Relaxed structures: P6/mmm LaCu2(10-11) on P63/mmc Ru(10-10)

2 cells of LaCu2(10-11) on 4 of Ru(10-10), with [1-210] along [0001]; the film is strained by +1.0% and −0.4% in the plane and −0.2% along its normal. The learned potential PET-MAD placed the film on the substrate, for up to three pairs of terminations. DFT then relaxed up to 6 Å on each side of the interface, with the rest of the substrate held and the rest of the film rigid, and the same atoms of each slab alone.

The strained slab of P6/mmm LaCu2(10-11) alone (20 Cu and 10 La atoms), relaxed in r2SCAN+rVV10:
30
Lattice="0 4.2669 0 -10.7966 0 0 0 0 24" pbc="T T F"
Cu -7.411 1.082 6.457
Cu -2.013 3.216 6.458
La -10.614 1.082 6.761
La -5.215 3.216 6.761
Cu -2.946 1.082 7.098
Cu -8.345 3.216 7.097
Cu -4.714 1.082 8.831
Cu -10.113 3.215 8.83
La -7.818 1.082 9.359
La -2.419 3.215 9.36
Cu -0.19 1.081 9.785
Cu -5.588 3.215 9.785
Cu -1.976 1.08 11.554
Cu -7.374 3.214 11.554
La -5.109 1.081 11.999
La -10.507 3.214 11.999
Cu -8.242 1.08 12.443
Cu -2.844 3.213 12.443
Cu -9.974 1.079 14.246
Cu -4.576 3.213 14.246
La -2.338 1.073 14.567
La -7.736 3.206 14.567
Cu -5.451 1.078 15.173
Cu -0.053 3.212 15.173
Cu -7.381 1.072 16.784
Cu -1.982 3.206 16.784
La -10.532 1.074 17.257
La -5.134 3.208 17.257
Cu -2.933 1.072 17.418
Cu -8.332 3.205 17.418
